Relaxed structures from a DFT study of the etch step (*Ge)3GeH + H2O(g) + H2O(g) → (*Ge)2GeH(OH) + *GeH + H2O(g) (H2O breaking the Ge-Ge back bond, with a second H2O as the proton's relay) on Ge(111), with one H on each top Ge atom

They can include metastable forms, forms that only their symmetry keeps from distorting, and reference structures, such as a clean host or a free molecule. Many lattices were held, and may come from another functional. Learned potentials proposed many of the starting structures, and made any amorphous part.

A slab (54 Ge, 22 H and 2 O atoms), relaxed in r2SCAN+rVV10 with the first 27 atoms held:
78
Lattice="11.9997 0 0 -5.9999 10.3921 0 0 0 25" pbc="T T F"
H 0 0 6
H 4 0 6
H 8 0 6
H -2 3.464 6
H 2 3.464 6
H 6 3.464 6
H -4 6.928 6
H 0 6.928 6
H 4 6.928 6
Ge 0 0 7.541
Ge 4 0 7.541
Ge 8 0 7.541
Ge -2 3.464 7.541
Ge 2 3.464 7.541
Ge 6 3.464 7.541
Ge -4 6.928 7.541
Ge 0 6.928 7.541
Ge 4 6.928 7.541
Ge 0 2.309 8.358
Ge 4 2.309 8.358
Ge 8 2.309 8.358
Ge -2 5.773 8.358
Ge 2 5.773 8.358
Ge 6 5.773 8.358
Ge -4 9.237 8.358
Ge 0 9.237 8.358
Ge 4 9.237 8.358
Ge -0.004 2.299 10.799
Ge 4.001 2.307 10.783
Ge 8.006 2.298 10.797
Ge -1.996 5.764 10.795
Ge 2.001 5.772 10.799
Ge 6.002 5.772 10.799
Ge -4.002 9.228 10.798
Ge 0.003 9.229 10.797
Ge 3.999 9.232 10.807
Ge 10.002 1.144 11.649
Ge 2.008 1.15 11.595
Ge 5.997 1.151 11.593
Ge 0.005 4.61 11.615
Ge 4.003 4.611 11.604
Ge 8.003 4.609 11.607
Ge -1.997 8.075 11.609
Ge 2.002 8.077 11.639
Ge 6 8.078 11.641
Ge 2.004 1.153 14.026
Ge 6.003 1.155 14.025
Ge 4.004 4.618 14.036
Ge 8.004 4.603 14.049
Ge 10.002 1.148 14.105
Ge 0.006 4.616 14.058
Ge -1.985 8.088 14.052
Ge 2.01 8.091 14.091
Ge 5.993 8.091 14.095
Ge 4.006 0.009 14.826
Ge 2.012 3.457 14.826
Ge 5.997 3.459 14.829
Ge -3.987 6.919 14.81
Ge 0.009 6.924 14.845
Ge 0.026 0.015 14.867
Ge 7.982 0.012 14.866
Ge -1.992 3.468 14.853
Ge 4.002 6.907 14.859
H 4.005 0.011 16.379
H 0.151 0.083 16.404
H 7.844 0.079 16.402
H -1.998 3.498 16.403
H 2.025 3.455 16.377
H 5.997 3.454 16.38
H 4.01 6.792 16.396
H -3.937 6.885 16.372
H -0.009 6.92 16.398
O 3.992 9.396 17.248
H 6.723 7.562 17.491
H 4.764 8.909 17.597
H 3.233 9.011 17.696
O 6.305 8.112 18.168
H -5.046 8.802 18.344

A slab (54 Ge, 22 H and 2 O atoms), relaxed in r2SCAN+rVV10 with the first 27 atoms held:
78
Lattice="11.9997 0 0 -5.9999 10.3921 0 0 0 25" pbc="T T F"
H 0 0 6
H 4 0 6
H 8 0 6
H -2 3.464 6
H 2 3.464 6
H 6 3.464 6
H -4 6.928 6
H 0 6.928 6
H 4 6.928 6
Ge 0 0 7.541
Ge 4 0 7.541
Ge 8 0 7.541
Ge -2 3.464 7.541
Ge 2 3.464 7.541
Ge 6 3.464 7.541
Ge -4 6.928 7.541
Ge 0 6.928 7.541
Ge 4 6.928 7.541
Ge 0 2.309 8.358
Ge 4 2.309 8.358
Ge 8 2.309 8.358
Ge -2 5.773 8.358
Ge 2 5.773 8.358
Ge 6 5.773 8.358
Ge -4 9.237 8.358
Ge 0 9.237 8.358
Ge 4 9.237 8.358
Ge -0.004 2.305 10.796
Ge 8.001 2.306 10.799
Ge 4.012 2.353 10.815
Ge -2.004 5.763 10.798
Ge 1.999 5.764 10.811
Ge 6.014 5.785 10.802
Ge 0.041 9.223 10.806
Ge 4.023 9.227 10.797
Ge -3.932 9.276 10.753
Ge 6.087 8.122 11.514
Ge 5.999 1.147 11.606
Ge 9.998 1.142 11.615
Ge 2.012 1.172 11.601
Ge -0.006 4.609 11.627
Ge 7.998 4.61 11.637
Ge -1.977 8.077 11.589
Ge 4.009 4.667 11.692
Ge 2.042 8.056 11.666
Ge 6.075 8.116 13.915
Ge 1.944 1.087 14.034
Ge 5.958 1.12 14.042
Ge -2.078 8.059 14.015
Ge 9.959 1.125 14.06
Ge -0.034 4.593 14.072
Ge 7.954 4.576 14.088
H 4.764 7.333 14.067
Ge 1.915 8.056 14.126
Ge 3.954 4.542 14.165
Ge 1.935 3.36 14.848
Ge -0.117 6.919 14.829
Ge 7.951 6.899 14.818
Ge 5.948 10.342 14.831
Ge -2.044 10.354 14.826
Ge 5.976 3.397 14.905
Ge 9.967 3.432 14.857
Ge 1.956 10.375 14.867
Ge 3.324 6.544 15.438
H 7.96 0.021 16.417
H 1.908 3.32 16.396
H 6.012 3.333 16.443
H 9.983 3.424 16.407
H -0.159 6.929 16.378
H -4.026 7.015 16.36
H -2.04 10.343 16.376
H 5.991 10.298 16.376
O 4.602 7.349 16.481
H 2.37 6.02 16.552
H 5.779 6.156 17.332
H 4.197 7.565 17.331
O 6.182 5.479 17.905
H 7.067 5.808 18.084

A slab (54 Ge, 22 H and 2 O atoms), relaxed in r2SCAN+rVV10 with the first 27 atoms held:
78
Lattice="11.9997 0 0 -5.9999 10.3921 0 0 0 25" pbc="T T F"
H 0 0 6
H 4 0 6
H 8 0 6
H -2 3.464 6
H 2 3.464 6
H 6 3.464 6
H -4 6.928 6
H 0 6.928 6
H 4 6.928 6
Ge 0 0 7.541
Ge 4 0 7.541
Ge 8 0 7.541
Ge -2 3.464 7.541
Ge 2 3.464 7.541
Ge 6 3.464 7.541
Ge -4 6.928 7.541
Ge 0 6.928 7.541
Ge 4 6.928 7.541
Ge 0 2.309 8.358
Ge 4 2.309 8.358
Ge 8 2.309 8.358
Ge -2 5.773 8.358
Ge 2 5.773 8.358
Ge 6 5.773 8.358
Ge -4 9.237 8.358
Ge 0 9.237 8.358
Ge 4 9.237 8.358
Ge 0.005 2.314 10.794
Ge 4.004 2.312 10.794
Ge 8.006 2.314 10.795
Ge -1.995 5.779 10.796
Ge 2.005 5.789 10.801
Ge 6.008 5.778 10.795
Ge -3.997 9.24 10.792
Ge 0.01 9.24 10.801
Ge 3.994 9.239 10.802
Ge 2.006 1.156 11.609
Ge 6.006 1.159 11.611
Ge 10.007 1.158 11.613
Ge 0.009 4.623 11.608
Ge 4.006 4.623 11.605
Ge 8.008 4.622 11.616
Ge -1.994 8.089 11.612
Ge 6.003 8.088 11.609
Ge 2.003 8.089 11.663
Ge 0 4.623 14.049
Ge 4.015 4.631 14.044
Ge 6.004 8.082 14.046
Ge 2.005 1.139 14.052
Ge 6.01 1.154 14.052
Ge 10.003 1.152 14.055
Ge 8.009 4.62 14.061
Ge -1.994 8.08 14.054
Ge 2.004 8.089 14.127
Ge -1.988 3.458 14.842
Ge 2.011 3.46 14.799
Ge 6.005 3.463 14.833
Ge -3.997 6.931 14.837
Ge -1.986 10.389 14.839
Ge 6.002 10.385 14.843
Ge 8.006 0.018 14.873
Ge -0.005 6.92 14.863
Ge 4.021 6.928 14.854
H 8.004 0.106 16.414
H 2.004 3.42 16.362
H -1.981 3.46 16.393
H 5.994 3.465 16.387
H -3.998 6.934 16.388
H -0.069 6.869 16.408
H 4.108 6.883 16.389
H -5.99 10.379 16.393
H -1.986 10.39 16.391
H 2.129 4.792 17.589
O 2.124 8.143 17.628
H 2.15 7.201 17.879
H 1.423 8.521 18.167
O 2.388 5.414 18.283
H 3.335 5.27 18.39

A slab (54 Ge, 22 H and 2 O atoms), relaxed in r2SCAN+rVV10 with the first 27 atoms held:
78
Lattice="11.9997 0 0 -5.9999 10.3921 0 0 0 25" pbc="T T F"
H 0 0 6
H 4 0 6
H 8 0 6
H -2 3.464 6
H 2 3.464 6
H 6 3.464 6
H -4 6.928 6
H 0 6.928 6
H 4 6.928 6
Ge 0 0 7.541
Ge 4 0 7.541
Ge 8 0 7.541
Ge -2 3.464 7.541
Ge 2 3.464 7.541
Ge 6 3.464 7.541
Ge -4 6.928 7.541
Ge 0 6.928 7.541
Ge 4 6.928 7.541
Ge 0 2.309 8.358
Ge 4 2.309 8.358
Ge 8 2.309 8.358
Ge -2 5.773 8.358
Ge 2 5.773 8.358
Ge 6 5.773 8.358
Ge -4 9.237 8.358
Ge 0 9.237 8.358
Ge 4 9.237 8.358
Ge 0.002 2.308 10.796
Ge 4.004 2.307 10.793
Ge 8.005 2.307 10.792
Ge -1.996 5.771 10.796
Ge 2.004 5.771 10.795
Ge 6.002 5.779 10.801
Ge -4.007 9.232 10.802
Ge 0.004 9.237 10.793
Ge 4.011 9.231 10.801
Ge 2.005 1.152 11.609
Ge 6.006 1.154 11.611
Ge 10.004 1.15 11.611
Ge 0.006 4.617 11.616
Ge 4.006 4.615 11.61
Ge 8.003 4.615 11.607
Ge -1.997 8.083 11.607
Ge 2.004 8.081 11.606
Ge 6.003 8.079 11.664
Ge 1.991 1.156 14.049
Ge 4.002 4.618 14.047
Ge 8.003 4.614 14.046
Ge -2.001 8.071 14.05
Ge 2.008 8.077 14.043
Ge 6.012 1.16 14.054
Ge 10.005 1.151 14.053
Ge 0.003 4.614 14.06
Ge 5.994 8.073 14.129
Ge 4.004 0 14.805
Ge 2.01 3.462 14.839
Ge 6.002 3.469 14.841
Ge 10 3.46 14.838
Ge 0.009 6.929 14.832
Ge 2.007 10.383 14.836
Ge 0.002 0.006 14.862
Ge -3.988 6.911 14.853
Ge 3.983 6.911 14.864
H 4.032 0.029 16.367
H 0.013 0.089 16.407
H 2.015 3.455 16.39
H 6.003 3.465 16.391
H 9.998 3.458 16.389
H -3.909 6.845 16.395
H 0.006 6.935 16.385
H 3.9 6.864 16.397
H 2.006 10.378 16.387
O 5.989 7.938 17.607
H -3.087 9.593 17.59
H 6.821 8.378 17.864
H 5.315 8.342 18.161
H -2.918 8.246 18.281
O -3.489 9.021 18.259

A slab (54 Ge, 20 H and 1 O atoms), relaxed in r2SCAN+rVV10 with the first 27 atoms held:
75
Lattice="11.9997 0 0 -5.9999 10.3921 0 0 0 25" pbc="T T F"
H 0 0 6
H 4 0 6
H 8 0 6
H -2 3.464 6
H 2 3.464 6
H 6 3.464 6
H -4 6.928 6
H 0 6.928 6
H 4 6.928 6
Ge 0 0 7.541
Ge 4 0 7.541
Ge 8 0 7.541
Ge -2 3.464 7.541
Ge 2 3.464 7.541
Ge 6 3.464 7.541
Ge -4 6.928 7.541
Ge 0 6.928 7.541
Ge 4 6.928 7.541
Ge 0 2.309 8.358
Ge 4 2.309 8.358
Ge 8 2.309 8.358
Ge -2 5.773 8.358
Ge 2 5.773 8.358
Ge 6 5.773 8.358
Ge -4 9.237 8.358
Ge 0 9.237 8.358
Ge 4 9.237 8.358
Ge 4 2.239 10.753
Ge -0.004 2.313 10.796
Ge 8.006 2.316 10.795
Ge -2 5.782 10.797
Ge 2.001 5.771 10.796
Ge 5.997 5.77 10.795
Ge -4.028 9.209 10.816
Ge 0.027 9.213 10.814
Ge 4 9.243 10.812
Ge 4 4.543 11.483
Ge 1.991 1.141 11.598
Ge 6.013 1.144 11.595
Ge 10.001 1.162 11.633
Ge 0 4.624 11.616
Ge 8.002 4.627 11.615
Ge -1.998 8.09 11.623
Ge 2.039 8.065 11.687
Ge 5.96 8.063 11.69
Ge 4.008 4.515 13.875
Ge 2.028 1.224 14.029
Ge 5.979 1.225 14.026
Ge 10.003 1.193 14.078
Ge -0.001 4.672 14.06
Ge 8.01 4.673 14.059
H 4.004 6.032 14.127
Ge -1.994 8.123 14.066
Ge 1.997 8.154 14.156
Ge 6.011 8.151 14.16
Ge 0.058 0.097 14.839
Ge 4.006 0.051 14.834
Ge 7.949 0.099 14.838
Ge 2.012 3.521 14.81
Ge 6.003 3.52 14.809
Ge -1.995 3.507 14.851
Ge -3.983 6.972 14.883
Ge -0.002 6.971 14.882
Ge 4.003 7.729 15.526
H 3.905 5.521 16.311
H 0.092 0.15 16.386
H 4.009 0.065 16.384
H 7.918 0.148 16.386
H -1.992 3.509 16.4
H 2.103 3.53 16.357
H 5.917 3.525 16.355
H -3.937 6.93 16.43
H -0.043 6.931 16.43
H 4.012 8.894 16.542
O 3.993 6.391 16.718

A slab (54 Ge, 20 H and 1 O atoms), relaxed in r2SCAN+rVV10 with the first 27 atoms held:
75
Lattice="11.9997 0 0 -5.9999 10.3921 0 0 0 25" pbc="T T F"
H 0 0 6
H 4 0 6
H 8 0 6
H -2 3.464 6
H 2 3.464 6
H 6 3.464 6
H -4 6.928 6
H 0 6.928 6
H 4 6.928 6
Ge 0 0 7.541
Ge 4 0 7.541
Ge 8 0 7.541
Ge -2 3.464 7.541
Ge 2 3.464 7.541
Ge 6 3.464 7.541
Ge -4 6.928 7.541
Ge 0 6.928 7.541
Ge 4 6.928 7.541
Ge 0 2.309 8.358
Ge 4 2.309 8.358
Ge 8 2.309 8.358
Ge -2 5.773 8.358
Ge 2 5.773 8.358
Ge 6 5.773 8.358
Ge -4 9.237 8.358
Ge 0 9.237 8.358
Ge 4 9.237 8.358
Ge 3.999 2.234 10.752
Ge -0.001 2.316 10.795
Ge 8.005 2.32 10.795
Ge -2 5.781 10.797
Ge 2.012 5.763 10.798
Ge 5.982 5.757 10.797
Ge -4.03 9.209 10.813
Ge 0.03 9.214 10.813
Ge 4.001 9.246 10.81
Ge 3.997 4.524 11.515
Ge 1.99 1.139 11.6
Ge 6.014 1.144 11.597
Ge 10.002 1.168 11.626
Ge 0.004 4.628 11.615
Ge 7.999 4.631 11.616
Ge -1.998 8.091 11.618
Ge 2.043 8.062 11.676
Ge 5.96 8.057 11.676
Ge 4.005 4.546 13.915
Ge 2.028 1.245 14.032
Ge 5.979 1.247 14.029
H 4.002 6.077 14.029
Ge 10.003 1.207 14.071
Ge 0.005 4.676 14.06
Ge 8.007 4.677 14.061
Ge -1.994 8.137 14.062
Ge 1.989 8.174 14.142
Ge 6.021 8.171 14.142
Ge 0.056 0.112 14.837
Ge 4.006 0.064 14.833
Ge 7.951 0.115 14.835
Ge -1.993 3.52 14.848
Ge 2.016 3.54 14.831
Ge 5.996 3.541 14.829
Ge -3.982 6.98 14.874
Ge -0.003 6.979 14.871
Ge 4.006 7.674 15.45
H 0.078 0.144 16.388
H 4.01 0.07 16.384
H 7.933 0.147 16.385
H -1.99 3.514 16.399
H 2.076 3.52 16.376
H 5.939 3.519 16.374
O 4.001 6.136 16.416
H -3.944 6.948 16.424
H -0.037 6.947 16.421
H 4.006 8.737 16.589
H 4.007 6.353 17.355

A slab (54 Ge, 20 H and 1 O atoms), relaxed in r2SCAN+rVV10 with the first 27 atoms held:
75
Lattice="11.9997 0 0 -5.9999 10.3921 0 0 0 25" pbc="T T F"
H 0 0 6
H 4 0 6
H 8 0 6
H -2 3.464 6
H 2 3.464 6
H 6 3.464 6
H -4 6.928 6
H 0 6.928 6
H 4 6.928 6
Ge 0 0 7.541
Ge 4 0 7.541
Ge 8 0 7.541
Ge -2 3.464 7.541
Ge 2 3.464 7.541
Ge 6 3.464 7.541
Ge -4 6.928 7.541
Ge 0 6.928 7.541
Ge 4 6.928 7.541
Ge 0 2.309 8.358
Ge 4 2.309 8.358
Ge 8 2.309 8.358
Ge -2 5.773 8.358
Ge 2 5.773 8.358
Ge 6 5.773 8.358
Ge -4 9.237 8.358
Ge 0 9.237 8.358
Ge 4 9.237 8.358
Ge 0.014 2.302 10.798
Ge 4 2.343 10.814
Ge 8.016 2.305 10.795
Ge -1.984 5.763 10.796
Ge 2.005 5.787 10.799
Ge 6.018 5.768 10.811
Ge -4.024 9.223 10.815
Ge 3.99 9.228 10.799
Ge -0.053 9.271 10.754
Ge 1.93 8.123 11.517
Ge 2.017 1.147 11.619
Ge 10.018 1.143 11.617
Ge 6.006 1.167 11.6
Ge 0.022 4.61 11.618
Ge 8.023 4.609 11.625
Ge -2.002 8.074 11.601
Ge 4.013 4.659 11.674
Ge 5.974 8.057 11.678
Ge 1.942 8.118 13.918
Ge 6.077 1.089 14.033
H 3.268 7.354 14.048
Ge -1.9 8.053 14.036
Ge 2.057 1.125 14.063
Ge 10.058 1.122 14.064
Ge 0.058 4.587 14.063
Ge 4.078 4.554 14.142
Ge 8.054 4.59 14.071
Ge 6.095 8.049 14.145
Ge 6.084 3.361 14.841
Ge -3.867 6.911 14.842
Ge 0.081 6.895 14.836
Ge 2.07 10.342 14.834
Ge -1.933 10.356 14.832
Ge -1.942 3.432 14.851
Ge 2.047 3.426 14.877
Ge -5.941 10.372 14.877
Ge 4.654 6.549 15.445
H 0.054 0.028 16.428
H 6.106 3.326 16.391
H -1.944 3.435 16.402
H 2.005 3.409 16.427
H -3.826 6.908 16.392
H 0.098 6.953 16.38
O 3.326 7.316 16.419
H 2.025 10.297 16.379
H -1.926 10.353 16.384
H 5.58 6.014 16.579
H 3.518 7.203 17.357
